Relaxed structures from a DFT study of gaseous ZrBr4; name: zirconium tetrabromide

They can include metastable forms and fragments. An ion may have rearranged or come apart. Learned potentials proposed many of the starting structures.

The neutral form of ZrBr4 (4 Br and 1 Zr atoms, singlet), relaxed in ωB97X-D3(BJ):
5
pbc="F F F"
Zr -0.001 0.001 0
Br -1.626 -1.15 -1.431
Br 2.196 -0.006 -1.089
Br -0.726 2.314 0.366
Br 0.157 -1.158 2.155

The cation of ZrBr4 (4 Br and 1 Zr atoms, charge +1, doublet), relaxed in ωB97X-D3(BJ):
5
pbc="F F F"
Zr 0.258 -0.148 0.099
Br -1.695 -0.282 -1.505
Br 2.415 0.22 -0.896
Br -1.196 1.909 0.369
Br 0.218 -1.699 1.934

The anion of ZrBr4 (4 Br and 1 Zr atoms, charge -1, doublet), relaxed in ωB97X-D3(BJ):
5
pbc="F F F"
Zr 0.001 0.002 0
Br -1.974 -1.125 -1.174
Br 2.378 0.091 -0.948
Br -0.691 2.467 0.022
Br 0.287 -1.435 2.1
